Relaxed structures: monolayer Bi2Se3 on PdBi2

The learned potential PET-MAD placed the sheet on the contact. DFT then relaxed the sheet and the contact's outer planes.

The sheet on a slab of the contact (Bi84Pd30Se36), relaxed in r2SCAN+rVV10:
150
Lattice="0 14.3049 0 -12.3884 -7.1525 0 0 0 34.0651" pbc="T T F"
Bi -9.911 -2.384 7.11
Bi -4.955 -2.384 7.11
Bi -7.433 0 7.11
Bi -2.478 0 7.11
Bi -9.911 2.384 7.11
Bi -4.955 2.384 7.11
Bi 0 2.384 7.11
Bi -7.433 4.768 7.11
Bi -2.478 4.768 7.11
Bi -9.911 7.152 7.11
Bi -4.955 7.152 7.11
Bi 0 7.152 7.11
Bi -7.433 9.537 7.11
Bi -2.478 9.537 7.11
Bi 0 11.921 7.11
Pd -9.911 -4.768 8.801
Pd -7.433 -2.384 8.801
Pd -9.911 0 8.801
Pd -4.955 0 8.801
Pd 0 0 8.801
Pd -7.433 2.384 8.801
Pd -2.478 2.384 8.801
Pd -9.911 4.768 8.801
Pd -4.955 4.768 8.801
Pd 0 4.768 8.801
Pd -7.433 7.152 8.801
Pd -2.478 7.152 8.801
Pd -4.955 9.537 8.801
Pd 0 9.537 8.801
Pd -2.478 11.921 8.801
Bi -9.911 -2.384 10.5
Bi -4.955 -2.384 10.5
Bi -7.433 0 10.5
Bi -2.478 0 10.5
Bi -9.911 2.384 10.5
Bi -4.955 2.384 10.5
Bi 0 2.384 10.5
Bi -7.433 4.768 10.5
Bi -2.478 4.768 10.5
Bi -9.911 7.152 10.5
Bi -4.955 7.152 10.5
Bi 0 7.152 10.5
Bi -7.433 9.537 10.5
Bi -2.478 9.537 10.5
Bi 0 11.921 10.5
Bi -7.43 -2.39 13.371
Bi -9.799 0.011 13.377
Bi -5.086 0.011 13.389
Bi -0.378 0.004 13.376
Bi -7.431 2.406 13.372
Bi -2.093 7.157 13.397
Bi -9.922 -4.902 13.546
Bi -12.225 -2.451 13.477
Bi -2.622 2.447 13.474
Bi -12.223 2.463 13.474
Bi -4.89 4.894 13.532
Bi -4.887 9.418 13.526
Bi -2.621 11.868 13.477
Bi -9.92 4.912 13.552
Bi -7.378 7.154 13.598
Pd -12.082 0.012 15.144
Pd -7.459 0.012 15.137
Pd -2.791 0.01 15.137
Pd -5.084 -2.366 15.15
Pd -9.773 -2.342 15.15
Pd -0.164 2.344 15.185
Pd -9.775 2.361 15.165
Pd -5.083 2.381 15.165
Pd -7.39 4.592 15.181
Pd -2.297 4.812 15.188
Pd -10.639 7.16 15.184
Pd -4.263 7.159 15.199
Pd -2.293 9.497 15.19
Pd -7.391 9.715 15.17
Pd -0.165 11.964 15.185
Bi -7.327 7.159 16.663
Bi -9.913 -4.904 16.763
Bi -12.196 -2.448 16.849
Bi -9.911 4.923 16.767
Bi -4.873 4.889 16.799
Bi -4.868 9.432 16.795
Bi -2.637 11.884 16.847
Bi -7.43 -2.36 16.923
Bi -9.781 0.007 16.929
Bi -5.107 0.007 16.913
Bi -0.443 0.002 16.928
Bi -7.431 2.369 16.948
Bi -2.638 2.432 16.862
Bi -12.195 2.46 16.867
Bi -2.018 7.154 16.931
Se -9.528 -3.53 20.01
Se -11.64 0.03 19.99
Se -7.472 0.02 19.986
Se -3.304 0.03 19.991
Se -9.533 3.577 19.998
Se -5.416 3.578 20.001
Se -1.278 3.608 19.999
Se -11.545 7.191 20.027
Se -7.479 7.187 20.049
Se -3.402 7.191 20.017
Se -5.421 10.776 20.011
Se -1.278 10.757 19.999
Bi -11.61 -2.348 21.583
Bi -7.475 -2.34 21.593
Bi -9.544 1.203 21.578
Bi -5.402 1.202 21.58
Bi -1.262 1.221 21.589
Bi -11.587 4.784 21.591
Bi -7.476 4.776 21.598
Bi -3.359 4.788 21.589
Bi -9.524 8.391 21.622
Bi -5.424 8.387 21.616
Bi -1.297 8.371 21.587
Bi -3.335 11.956 21.584
Se -11.603 -4.726 23.518
Se -9.549 -1.165 23.517
Se -5.397 -1.165 23.515
Se -11.614 2.403 23.484
Se -7.473 2.391 23.484
Se -3.334 2.406 23.485
Se -9.537 5.982 23.496
Se -5.411 5.983 23.494
Se -1.289 5.986 23.493
Se -7.472 9.586 23.54
Se -3.346 9.577 23.513
Se -1.27 13.139 23.491
Bi -9.539 -3.543 25.471
Bi -11.608 0.022 25.458
Bi -7.473 0.019 25.46
Bi -3.339 0.024 25.457
Bi -9.538 3.596 25.453
Bi -5.409 3.597 25.453
Bi -1.281 3.604 25.458
Bi -11.6 7.183 25.461
Bi -7.474 7.184 25.464
Bi -3.348 7.182 25.459
Bi -5.407 10.762 25.471
Bi -1.278 10.755 25.457
Se -7.472 -2.35 27.023
Se -11.617 -2.349 27.014
Se -9.543 1.216 27.003
Se -5.404 1.217 27.002
Se -1.271 1.222 27.008
Se -11.591 4.792 27.002
Se -7.474 4.782 26.998
Se -3.358 4.794 27.003
Se -9.536 8.365 27.014
Se -5.411 8.366 27.013
Se -1.289 8.374 27.007
Se -3.329 11.955 27.012
